Relaxed structures: amorphous SiO2/HfO2 with an oxide layer of 75% V and 25% Ga

Each slab has the added oxide between SiO2 below and HfO2 above. Learned potentials melted, quenched and relaxed it. DFT then relaxed only its middle, for up to 12 steps.

A slab (Ga2Hf24O114Si24V6), relaxed in r2SCAN:
170
Lattice="10.5 0 0 0 10.5 0 0 0 29" pbc="T T F"
O 2.867 2.865 5.129
O 5.545 3.432 5.095
O 0.218 3.483 5.091
O 0.972 0.906 5.227
O 7.656 1.917 5.164
O 0.403 8.743 5.284
O 8.999 10.304 5.284
O 10.279 6.094 5.401
O 8.203 4.44 5.5
Si 1.363 2.436 5.618
Si 7.058 3.302 5.712
O 2.228 7.192 5.814
Si 0.024 10.211 5.805
Si 9.795 4.607 5.851
Si 7.805 0.562 6.029
Si 4.264 2.882 5.975
Si 0.621 7.326 6.024
O 6.435 10.212 6.025
O 4.045 9.175 6.274
O 4.459 1.349 6.504
Si 3.308 7.849 6.822
Si 5.028 10.358 6.807
O 4.31 6.599 7.112
O 1.403 2.57 7.239
O 4.238 3.925 7.232
O 6.815 3.069 7.283
O 0.079 10.281 7.443
O 10.083 4.404 7.463
O 8.265 0.832 7.574
O 2.075 5.135 7.644
O 0.199 7.421 7.609
Si 3.682 5.298 7.866
Si 1.043 3.939 8.039
O 2.537 8.238 8.211
O 5.268 10.115 8.386
Si 9.358 0.05 8.495
O 8.609 9.11 8.816
Si 6.614 3.269 8.851
Si 1.125 7.821 8.889
O 5.232 2.513 9.199
O 6.672 4.862 9.244
O 3.937 5.623 9.437
O 0.994 3.522 9.589
O 9.854 0.624 9.926
O 7.689 2.662 9.944
O 1.143 6.57 9.928
O 0.794 9.058 9.855
Si 5.194 9.68 9.93
O 4.404 8.28 10.056
Si 8.04 8.579 10.243
O 7.947 6.949 10.269
O 6.654 9.347 10.539
Si 4.614 2.078 10.636
Si 6.992 5.699 10.597
Si 4.277 6.755 10.572
O 4.546 0.451 10.709
O 3.213 2.82 10.785
Si 10.395 9.89 10.907
Si 1.705 3.341 11.04
O 5.656 6.281 11.262
O 9.11 9.02 11.361
Si 7.279 2.946 11.493
Si 1.572 6.335 11.484
O 5.688 2.683 11.708
O 3.13 6.763 11.684
O 7.564 4.612 11.759
O 1.503 4.756 11.77
O 1.053 2.272 12.038
O 0.732 10.273 12.195
O 0.739 7.19 12.544
O 8.021 2.013 12.556
Si 1.406 1.013 12.992
O 3.019 0.653 13.111
O 3.488 3.955 13.649
Ga 7.659 5.242 13.939
O 9.066 9.425 14.139
V 7.362 2.018 14.249
O 9.391 5.35 14.248
Ga 1.305 7.537 14.2
O 4.947 9.055 14.325
O 6.922 3.642 14.448
O 6.624 6.602 14.382
V 3.542 10.064 14.428
O 0.845 1.174 14.468
O 2.225 9.021 14.619
O 6.042 1.045 14.872
V 2.842 4.385 15.03
O 8.7 1.712 15.096
O 2.027 6.041 15.093
O 1.239 3.655 15.348
O 10.451 7.527 15.505
Hf 5.968 7.905 15.636
V 9.375 8.974 15.616
O 3.713 0.441 15.812
Hf 0.061 5.324 15.789
Hf 0.115 1.946 16.142
O 3.833 3.877 16.312
O 9.486 3.683 16.421
O 7.835 8.548 16.364
O 9.929 10.424 16.492
V 5.565 0.67 16.658
O 4.71 7.003 16.761
O 7.149 0.923 17.125
O 5.453 9.563 17.347
O 1.583 2.148 17.602
O 4.778 1.78 17.766
O 10.442 5.591 17.861
O 7.948 5.869 17.87
O 2.256 8.653 17.898
O 9.544 1.797 18.144
O 9.892 8.553 18.14
Hf 3.217 3.289 18.227
O 2.614 5.231 18.23
Hf 3.351 7.105 18.236
Hf 8.739 3.94 18.27
Hf 8.669 10.4 18.309
V 8.761 7.197 18.597
O 7.104 3.198 18.887
O 7.533 8.264 19.069
Hf 0.661 1.777 19.53
Hf 1.043 8.974 19.457
O 7.114 0.234 19.562
Hf 5.834 1.912 19.605
Hf 0.97 5.291 19.612
Hf 5.703 9.149 19.572
O 1.846 0.248 19.669
O 1.835 3.439 19.792
O 4.565 7.5 19.757
O 9.831 0.007 19.945
O 4.422 3.34 19.863
O 9.824 3.781 19.936
O 1.801 7.106 19.873
O 4.581 0.175 20.033
O 9.563 6.772 20.017
O 0.459 1.875 21.655
O 5.708 1.874 21.653
O 0.461 5.376 21.656
O 5.711 5.376 21.655
O 0.46 8.874 21.654
O 5.71 8.874 21.655
O 3.181 1.873 21.849
O 8.432 1.872 21.848
O 3.181 5.371 21.85
O 8.433 5.372 21.85
O 3.182 8.87 21.85
O 8.432 8.872 21.85
Hf 4.295 0.122 22.137
Hf 9.546 0.122 22.137
Hf 4.295 3.621 22.138
Hf 9.547 3.621 22.138
Hf 4.297 7.121 22.139
Hf 9.546 7.123 22.139
Hf 1.71 1.87 23.238
Hf 6.959 1.87 23.238
Hf 1.71 5.37 23.241
Hf 6.96 5.37 23.24
Hf 1.71 8.869 23.24
Hf 6.96 8.87 23.238
O 0.414 0.124 23.612
O 5.663 0.125 23.611
O 0.414 3.624 23.612
O 5.664 3.624 23.61
O 0.413 7.126 23.614
O 5.663 7.124 23.614
O 2.855 0.12 23.661
O 8.105 0.12 23.661
O 2.856 3.62 23.664
O 8.106 3.62 23.663
O 2.855 7.118 23.663
O 8.105 7.12 23.662

A slab (Ga2Hf24O114Si24V6), relaxed in r2SCAN:
170
Lattice="10.5 0 0 0 10.5 0 0 0 30" pbc="T T F"
O 1.528 5.65 5.418
O 10.086 7.745 5.517
O 2.357 2.89 5.619
O 7.409 8.107 5.605
O 4.692 8.739 5.558
O 2.846 0.21 5.666
O 0.362 1.265 5.693
O 3.949 4.829 6.043
O 2.122 8.178 6.037
Si 0.961 7.053 6.099
O 8.904 10.155 6.087
Si 1.901 1.433 6.181
Si 2.369 4.428 6.172
Si 8.849 8.543 6.238
O 8.444 2.309 6.318
O 6.804 4.389 6.331
Si 3.306 9.261 6.265
Si 5.981 8.136 6.369
Si 9.491 1.085 6.538
Si 5.364 5.053 6.812
O 5.612 6.641 6.852
Si 8.04 3.655 7.142
O 9.398 4.539 7.394
O 1.598 4.3 7.628
O 0.579 6.617 7.616
O 6.166 9.104 7.677
O 1.927 1.31 7.814
O 8.875 8.168 7.812
O 3.611 9.394 7.864
O 9.86 1.13 8.126
Si 0.256 5.11 8.132
O 5.057 4.369 8.243
O 7.438 3.297 8.619
Si 4.966 9.235 8.755
Si 0.757 1.27 8.93
Si 9.501 8.695 9.188
Si 6.418 4.391 9.29
O 7.22 5.841 9.294
O 0.205 9.664 9.291
O 5.131 0.09 9.577
O 0.006 5.02 9.685
O 4.753 7.954 9.705
O 4.447 2.509 10.348
O 8.583 8.03 10.289
O 7.099 1.518 10.427
O 1.156 1.552 10.407
Si 5.483 1.253 10.626
O 4.147 5.594 10.742
Si 7.699 6.649 10.653
O 6.11 4.14 10.868
O 9.068 3.293 11.072
Si 4.779 7.076 11.082
Si 4.461 3.994 11.166
Si 9.893 4.693 11.186
O 9.46 0.803 11.487
Si 8.284 1.931 11.469
O 8.759 5.81 11.502
O 6.377 7.026 11.475
Si 0.525 1.012 11.911
O 5.337 0.729 12.144
O 0.619 4.805 12.158
O 4.021 7.832 12.276
O 3.557 3.738 12.44
O 1.064 10.094 12.44
O 7.595 1.908 12.919
O 0.904 2.145 12.932
Ga 1.796 3.713 12.993
Si 6.393 0.886 13.383
O 7.06 9.866 13.605
Si 3.518 7.846 13.84
O 1.903 8.068 13.826
O 9.815 8.74 13.872
Si 0.888 9.326 13.892
O 3.873 6.358 14.402
O 5.713 1.551 14.62
O 1.914 4.345 14.702
V 8.354 9.298 14.66
O 4.206 8.951 14.777
O 1.068 10.25 15.177
O 8.791 0.172 15.379
V 3.335 5 15.389
O 4.477 3.789 15.633
O 6.923 5.916 15.868
O 7.9 8.41 16.12
O 3.581 0.852 16.424
Hf 5.186 2.053 16.473
Hf 4.468 9.447 16.699
O 6.173 0.191 16.783
Hf 1.632 0.6 16.94
O 1.48 2.527 16.919
O 9.664 4.366 16.867
O 2.769 5.454 16.887
V 6.935 6.989 17.022
O 6.873 3.303 17.073
O 5.347 7.625 17.077
O 9.21 1.734 17.194
V 8.579 3.241 17.495
Hf 1.116 4.392 17.537
Hf 8.089 10.375 17.488
O 2.676 9.24 17.565
O 9.909 9.548 18.076
O 4.911 2.345 18.538
O 0.696 6.143 18.48
O 7.435 6.073 18.498
O 7.05 8.894 18.618
O 4.783 5.181 18.901
O 1.422 0.589 18.987
O 4.703 10.209 18.967
Hf 6.149 3.837 19.105
O 7.907 0.792 19.153
O 8.31 3.508 19.21
O 1.22 3.819 19.442
Ga 2.778 9.353 19.456
V 10.269 9.138 19.724
O 4.154 8.062 19.839
V 5.863 9.045 19.82
O 1.266 8.322 20.002
O 9.166 7.95 20.163
Hf 1.041 5.707 20.297
Hf 4.61 1.332 20.432
Hf 4.651 6.259 20.517
Hf 8.051 6.313 20.473
Hf 1.356 1.821 20.587
Hf 8.278 1.847 20.716
O 6.297 2.516 20.72
O 6.369 7.598 20.75
O 3.159 2.567 20.798
O 6.438 5.073 20.931
O 9.943 10.369 20.91
O 10.045 2.523 21.004
O 9.718 5.303 20.998
O 2.904 5.447 21.015
O 6.23 10.269 20.986
O 2.964 10.46 20.977
O 1.139 1.079 22.648
O 4.64 1.078 22.65
O 8.142 1.081 22.649
O 1.142 6.328 22.647
O 4.641 6.328 22.645
O 8.14 6.33 22.647
O 1.145 3.802 22.843
O 4.643 3.801 22.844
O 8.143 3.803 22.843
O 1.147 9.053 22.845
O 4.643 9.052 22.845
O 8.143 9.053 22.844
Hf 2.893 4.916 23.131
Hf 6.393 4.917 23.131
Hf 9.894 4.917 23.13
Hf 2.896 10.167 23.135
Hf 6.393 10.167 23.134
Hf 9.895 10.166 23.132
Hf 1.143 2.33 24.232
Hf 4.643 2.331 24.234
Hf 8.143 2.331 24.232
Hf 1.144 7.58 24.231
Hf 4.643 7.579 24.232
Hf 8.142 7.581 24.231
O 2.891 1.039 24.604
O 6.393 1.038 24.604
O 9.893 1.034 24.604
O 2.895 6.288 24.601
O 6.391 6.287 24.601
O 9.892 6.285 24.602
O 2.893 3.479 24.661
O 6.394 3.479 24.658
O 9.893 3.476 24.655
O 2.894 8.729 24.663
O 6.393 8.728 24.66
O 9.894 8.725 24.655

A slab (Ga2Hf24O114Si24V6), relaxed in r2SCAN:
170
Lattice="10.5 0 0 0 10.5 0 0 0 30" pbc="T T F"
O 2.196 9.582 5.375
O 3.457 1.497 5.514
O 4.907 9.695 5.534
O 2.229 6.995 5.66
O 3.56 4.339 5.757
O 10.252 8.343 5.89
Si 3.481 10.419 5.945
Si 1.383 8.343 6.094
O 7.583 8.795 6.145
Si 3.714 2.834 6.444
Si 2.72 5.62 6.424
Si 6.082 9.27 6.61
O 9.355 0.16 6.73
O 10.402 2.577 6.655
O 1.267 4.969 6.745
Si 9.071 9.065 6.801
O 5.261 2.635 6.964
O 6.335 0.138 7.425
Si 0.986 3.529 7.419
Si 9.438 1.567 7.511
O 2.467 2.821 7.541
O 5.471 8.047 7.474
O 3.37 10.364 7.586
O 7.912 2.169 7.664
O 3.667 6.087 7.67
O 1.453 8.596 7.7
Si 6.341 1.71 7.781
O 9.073 8.654 8.39
Si 4.519 7.212 8.483
Si 2.511 9.425 8.604
O 0.241 3.894 8.792
O 10.253 1.353 8.905
O 9.43 6.233 9.13
O 3.45 8.221 9.194
O 5.881 1.709 9.328
O 5.321 6.439 9.647
Si 8.891 7.677 9.617
O 1.783 10.277 9.731
Si 10.084 4.916 9.856
O 7.361 7.891 10.028
Si 0.648 0.856 10.153
O 8.848 4.141 10.565
O 1.372 2.184 10.693
Si 5.573 2.182 10.814
Si 6.261 7.036 10.841
O 9.756 8.15 10.891
O 6.23 3.632 11.004
O 0.677 5.4 10.96
O 3.99 2.136 11.101
O 10.351 0.137 11.381
Si 7.565 4.357 11.539
O 7.123 5.901 11.615
O 2.988 6.616 11.658
Si 2.546 2.418 11.779
O 6.306 1.229 11.924
O 5.508 7.954 11.898
Si 1.934 5.476 11.997
Si 9.97 9.226 12.053
O 2.516 3.982 12.169
Ga 3.916 7.787 12.699
O 2.188 1.321 12.939
O 7.972 3.769 12.986
O 0.492 8.416 13.048
O 8.709 9.531 13.029
O 3.294 9.392 13.272
Si 5.991 0.988 13.472
O 1.369 5.931 13.495
O 9.299 6.261 13.66
Si 0.242 7.016 13.814
Si 3.137 0.366 13.855
O 4.49 1.264 13.878
O 6.288 9.942 13.867
Ga 9.035 4.469 14.188
O 4.189 6.755 14.347
Si 7.736 9.417 14.285
O 6.918 1.883 14.519
O 2.678 3.318 14.763
O 7.601 7.893 14.841
O 10.498 3.984 15.073
O 2.704 0.28 15.448
O 10.487 7.38 15.423
O 8.188 10.262 15.62
V 1.634 3.98 15.736
O 8.021 5.254 15.738
V 8.781 6.932 15.652
V 3.679 6.761 15.932
V 7.242 1.193 16.094
O 2.418 5.615 16.207
O 3.185 8.325 16.244
O 5.752 0.882 16.841
O 8.227 2.181 16.995
V 2.801 10.016 17.033
O 1.582 2.967 17.105
O 5.068 6.525 17.089
O 5.368 3.589 17.194
Hf 6.588 5.045 17.236
O 8.617 7.383 17.219
O 1.307 9.768 17.412
O 3.169 0.97 18.23
Hf 4.934 2.067 18.469
O 3.821 9.141 18.558
O 10.302 1.087 18.842
O 7.393 4.029 18.783
O 6.857 6.389 18.842
Hf 1.484 2.372 19.026
O 10.283 3.592 18.979
O 10.454 6.298 19.042
O 2.763 6.736 18.966
O 6.859 8.913 18.992
O 6.791 1.431 19.113
O 3.375 3.394 19.09
Hf 5.174 7.695 19.07
Hf 8.643 2.295 19.163
O 10.397 8.64 19.222
Hf 8.61 7.601 19.353
V 1.342 7.249 19.707
Hf 3.361 10.148 20.333
O 4.876 0.874 20.377
O 4.951 6.116 20.35
Hf 10.363 10.257 20.404
Hf 6.783 10.351 20.448
O 1.685 0.795 20.482
Hf 3.391 4.802 20.485
Hf 10.234 4.851 20.504
Hf 6.802 4.962 20.489
O 8.61 0.829 20.658
O 8.543 6.118 20.733
O 1.734 8.695 20.83
O 8.551 3.546 20.94
O 1.536 3.588 20.856
O 5.151 3.695 20.928
O 5.033 8.796 20.865
O 8.518 8.864 20.936
O 1.484 6.105 20.995
O 3.326 4.715 22.577
O 6.829 4.717 22.576
O 10.327 4.716 22.576
O 3.324 9.963 22.557
O 6.826 9.964 22.56
O 10.327 9.964 22.558
O 3.331 2.191 22.766
O 6.83 2.193 22.768
O 10.329 2.193 22.767
O 3.329 7.438 22.761
O 6.828 7.438 22.759
O 10.327 7.438 22.759
Hf 1.578 8.556 23.042
Hf 5.079 8.555 23.042
Hf 8.579 8.554 23.043
Hf 1.58 3.307 23.062
Hf 5.079 3.307 23.063
Hf 8.579 3.309 23.062
Hf 3.329 0.717 24.145
Hf 6.83 0.718 24.147
Hf 10.329 0.718 24.145
Hf 3.328 5.975 24.156
Hf 6.828 5.975 24.157
Hf 10.328 5.974 24.155
O 1.576 4.683 24.531
O 5.078 4.683 24.531
O 8.577 4.683 24.531
O 1.579 9.93 24.511
O 5.077 9.929 24.509
O 8.581 9.928 24.51
O 1.58 1.868 24.582
O 5.081 1.867 24.584
O 8.579 1.867 24.584
O 1.577 7.124 24.576
O 5.078 7.125 24.578
O 8.578 7.124 24.577

A slab (Ga2Hf24O114Si24V6), relaxed in r2SCAN:
170
Lattice="10.5 0 0 0 10.5 0 0 0 30" pbc="T T F"
O 2.8 1.732 5.363
O 3.78 4.45 5.457
O 2.109 9.531 5.596
O 5.702 6.305 5.711
O 2.849 6.98 5.788
Si 3.501 2.99 6.146
Si 4.111 5.93 6.107
O 8.087 7.658 6.182
Si 2.239 0.499 6.294
Si 1.842 8.138 6.437
O 0.204 7.961 6.494
O 4.866 2.257 6.636
O 8.111 5.045 6.584
Si 7.133 6.383 6.584
O 0.777 1.049 6.721
O 9.102 10.183 6.699
O 8.94 2.442 7.009
Si 9.228 8.556 6.951
Si 9.775 1.052 7.308
O 2.535 3.349 7.41
O 3.264 0.193 7.575
Si 8.142 3.76 7.609
O 4.159 5.885 7.731
O 6.579 3.515 7.887
O 2.259 8.384 8.006
Si 5.511 2.351 8.11
O 6.653 6.576 8.126
O 4.837 8.443 8.14
O 8.918 8.432 8.542
Si 3.508 9.333 8.469
Si 5.133 6.892 8.574
O 6.283 1.079 8.756
O 9.939 0.973 8.928
Si 2.794 3.078 8.979
O 8.663 4.085 9.12
O 4.367 2.756 9.179
O 1.879 1.819 9.49
O 0.842 9.647 9.781
Si 0.698 0.775 9.923
O 2.395 4.416 9.874
Si 8.389 8.745 9.992
O 4.808 6.604 10.104
O 3.294 9.363 10.07
O 8.1 10.308 10.239
Si 6.889 0.906 10.29
O 7.064 7.81 10.33
O 1.759 7.075 10.386
Si 1.876 8.688 10.612
O 7.328 2.439 10.73
Si 8.317 3.783 10.678
Si 2.114 5.586 10.994
O 9.264 7.931 11.124
O 5.851 0.134 11.28
O 7.986 5.292 11.282
O 0.497 0.961 11.519
O 9.572 3.313 11.588
Si 4.676 6.772 11.712
V 7.809 7.072 11.793
O 0.916 5.089 11.967
O 3.37 5.86 11.994
O 4.607 8.345 12.137
O 1.628 9.046 12.178
Si 5.77 9.462 12.44
O 5.975 6.108 12.45
Si 0.052 3.947 12.701
O 7.091 8.517 12.68
V 0.691 10.364 12.918
O 9.765 9.823 13.263
O 0.925 2.772 13.408
O 8.852 6.934 13.385
O 5.558 10.308 13.802
O 9.729 4.549 13.994
Ga 5.734 5.128 14.046
O 5.724 3.315 14.309
O 1.542 0.289 14.45
O 4.284 5.965 14.649
V 8.888 5.915 14.684
O 3.405 2.207 14.923
V 1.793 2.855 14.977
O 7.314 5.513 15.002
O 2.038 4.474 15.156
O 7.877 0.501 15.26
V 6.34 0.144 15.363
Si 4.832 2.773 15.539
O 3.26 9.01 15.563
O 0.647 8.7 15.667
Si 1.869 9.797 15.734
O 9.583 6.671 16.123
Hf 3.441 5.578 16.322
O 6.192 9.244 16.285
O 5.44 1.46 16.355
O 1.045 2.437 16.426
O 4.509 3.921 16.613
Si 0.339 7.534 16.706
O 1.602 6.509 16.947
Ga 4.491 8.771 16.853
O 1.837 0.046 17.144
O 4.754 6.944 17.12
Hf 1.204 1.544 18.282
O 0.158 8.036 18.259
O 4.23 9.867 18.347
O 9.914 2.738 18.482
O 3.23 2.096 18.626
O 6.792 2.488 18.625
O 3.192 5.098 18.634
O 10.149 0.213 18.698
O 6.908 10.499 18.716
Hf 5.114 1.227 18.793
O 6.935 5.272 18.792
O 9.875 5.631 18.833
O 6.938 7.599 18.793
O 3.259 7.585 18.987
Hf 8.469 1.341 19.096
Hf 1.575 6.551 19.109
Hf 5.11 6.567 19.104
V 8.339 6.368 19.329
O 1.342 2.734 20.116
Hf 3.185 3.664 20.088
Hf 10.182 3.888 20.137
Hf 10.425 9.261 20.104
Hf 6.668 3.781 20.204
Hf 6.827 9.14 20.169
Hf 3.336 9.191 20.18
O 4.967 2.667 20.336
O 8.743 7.824 20.273
O 1.409 7.953 20.53
O 5.124 8.005 20.51
O 1.638 10.459 20.472
O 5.025 0.05 20.61
O 8.48 2.723 20.585
O 1.435 5.176 20.605
O 5.015 5.173 20.614
O 8.383 5.266 20.717
O 8.552 10.42 20.668
O 3.266 4.071 22.299
O 6.766 4.07 22.301
O 10.265 4.072 22.303
O 3.266 9.319 22.3
O 6.765 9.32 22.301
O 10.264 9.322 22.299
O 3.266 1.347 22.496
O 6.766 1.348 22.497
O 10.265 1.348 22.497
O 3.266 6.598 22.498
O 6.767 6.597 22.497
O 10.267 6.599 22.494
Hf 1.515 0.235 22.782
Hf 5.016 0.234 22.784
Hf 8.514 0.236 22.784
Hf 1.515 5.485 22.785
Hf 5.016 5.485 22.785
Hf 8.516 5.485 22.785
Hf 3.266 2.821 23.883
Hf 6.766 2.822 23.885
Hf 10.266 2.821 23.885
Hf 3.266 8.071 23.884
Hf 6.767 8.07 23.884
Hf 10.266 8.07 23.883
O 1.515 1.674 24.308
O 5.016 1.675 24.309
O 8.516 1.676 24.31
O 1.519 4.115 24.257
O 5.012 4.116 24.258
O 8.512 4.117 24.259
O 1.515 6.925 24.309
O 5.017 6.925 24.309
O 8.518 6.924 24.31
O 1.514 9.365 24.255
O 5.015 9.365 24.258
O 8.514 9.365 24.257

A slab (Ga2Hf24O114Si24V6), relaxed in r2SCAN:
170
Lattice="10.5 0 0 0 10.5 0 0 0 30" pbc="T T F"
O 2.996 5.014 5.251
O 5.246 6.572 5.592
O 5.366 3.873 5.652
Si 4.455 5.193 5.954
O 0.257 4.085 6.215
O 7.318 8.254 6.186
Si 1.819 4.564 6.319
O 7.016 1.911 6.391
O 10.146 8.079 6.54
Si 5.887 7.631 6.677
O 3.101 0.407 6.772
O 2.465 3.141 6.84
Si 5.922 2.995 6.912
O 4.772 8.794 6.929
O 1.563 6.036 6.982
Si 8.675 8.676 7.024
O 8.685 10.321 7.073
Si 8.118 1.306 7.425
Si 0.922 7.451 7.421
O 2.119 8.527 7.358
Si 3.167 1.871 7.52
O 9.255 2.443 7.536
Si 3.418 9.474 7.505
O 4.248 5.209 7.612
O 4.739 2.2 7.668
Si 10.026 3.853 7.669
O 6.521 4.073 8.003
O 6.17 6.789 8.05
O 9.201 5.213 8.069
O 8.483 7.932 8.45
Si 5.619 5.339 8.522
O 7.323 1.287 8.839
O 0.644 3.569 8.823
O 0.328 7.123 8.915
O 2.486 1.594 8.976
Si 9.276 6.598 8.968
O 3.622 9.763 9.108
Si 2.661 0.3 9.961
O 5.146 5.418 10.022
O 1.251 10.103 10.336
Si 7.674 0.844 10.4
Si 1.025 3.447 10.366
O 8.89 6.288 10.507
O 9.229 0.539 10.57
O 2.6 3.909 10.575
O 0.678 2.001 10.884
O 6.85 10.031 10.994
O 0.126 4.453 11.238
Si 0.191 0.426 11.327
O 7.384 2.198 11.268
O 3.206 0.872 11.408
Si 5.546 5.892 11.499
O 5.978 7.437 11.527
O 4.981 2.971 11.683
Si 9.865 5.766 11.715
Si 3.594 3.796 11.826
O 6.735 4.87 11.902
O 0.544 6.885 11.985
Si 6.132 9.006 12.044
Si 6.528 3.257 12.09
O 10.122 9.457 12.19
O 4.162 5.307 12.321
O 4.699 9.585 12.421
O 0.951 0.789 12.849
Si 2.446 1.356 12.757
O 2.744 2.955 12.951
V 0.486 8.275 13.027
O 9.073 5.476 13.071
O 6.932 8.868 13.512
O 2.06 8.659 13.599
O 6.904 3.08 13.667
O 4.499 7.29 13.827
Ga 3.748 9.225 13.895
O 3.13 0.743 14.204
O 10.05 7.708 14.303
O 2.348 5.107 14.356
V 4.007 5.907 14.552
Ga 9.227 6.06 14.768
O 5.204 4.655 14.885
Si 6.698 3.983 14.976
V 6.437 8.849 15.208
O 1.394 2.298 15.427
V 1.48 4.098 15.442
O 4.813 9.447 15.446
O 10.472 4.742 15.514
O 7.699 5.145 15.483
Si 2.495 1.094 15.715
O 6.522 7.373 15.979
O 3.639 6.547 16.051
O 7.452 9.872 16.11
O 6.804 2.834 16.161
O 2.246 10.166 16.445
O 9.106 7.044 16.479
O 3.372 1.757 16.945
O 2.287 4.375 16.954
V 7.735 2.743 17.62
O 1.327 7.167 17.613
Hf 7.385 6.245 17.67
V 10.181 7.58 17.746
O 8.722 1.361 17.912
O 8.635 4.136 17.898
Hf 3.262 6.223 17.994
Hf 3.632 10.15 17.958
O 5.458 5.58 18.068
Hf 7.595 9.74 18.119
O 5.644 0.046 18.245
O 9.647 9.178 18.213
O 4.1 8.103 18.332
Hf 2.366 2.866 18.538
O 7.091 7.947 18.562
O 9.406 6.527 18.83
O 6.557 2.756 18.852
O 1.005 1.412 19.041
O 0.877 4.305 19.178
O 3.54 4.437 19.257
O 3.693 1.335 19.377
O 7.474 5.256 19.772
O 2.697 9.621 19.778
O 7.664 0.305 19.945
Hf 9.588 1.047 19.934
Hf 5.603 4.677 19.953
Hf 9.44 4.772 20.018
O 2.636 6.668 20
Hf 5.731 1.081 20.078
Hf 3.998 8.117 20.398
O 9.692 2.844 20.724
Hf 2.094 0.827 20.767
O 2.179 2.845 20.832
Hf 1.977 4.896 20.779
O 5.095 6.393 20.883
O 5.091 9.843 20.919
O 0.239 10.296 20.91
O 5.323 2.886 20.954
O 0.18 5.96 20.989
O 3.695 1.128 22.546
O 8.946 1.128 22.535
O 3.696 4.606 22.544
O 8.947 4.605 22.536
O 3.708 8.116 22.541
O 8.959 8.117 22.531
O 0.976 1.119 22.741
O 6.224 1.118 22.741
O 0.976 4.612 22.742
O 6.225 4.612 22.74
O 0.987 8.115 22.732
O 6.235 8.116 22.729
Hf 5.108 2.866 23.032
Hf 10.359 2.864 23.025
Hf 5.12 6.364 23.023
Hf 10.372 6.363 23.018
Hf 5.119 9.866 23.025
Hf 10.372 9.865 23.017
Hf 2.45 1.116 24.132
Hf 7.703 1.117 24.124
Hf 2.451 4.611 24.131
Hf 7.703 4.612 24.124
Hf 2.457 8.114 24.125
Hf 7.709 8.115 24.117
O 3.746 2.867 24.513
O 8.996 2.866 24.504
O 1.313 6.368 24.549
O 3.754 6.364 24.495
O 6.564 6.369 24.545
O 9.004 6.364 24.487
O 1.312 9.862 24.548
O 3.753 9.867 24.497
O 6.565 9.863 24.547
O 9.005 9.868 24.486
O 1.302 2.864 24.555
O 6.554 2.866 24.553
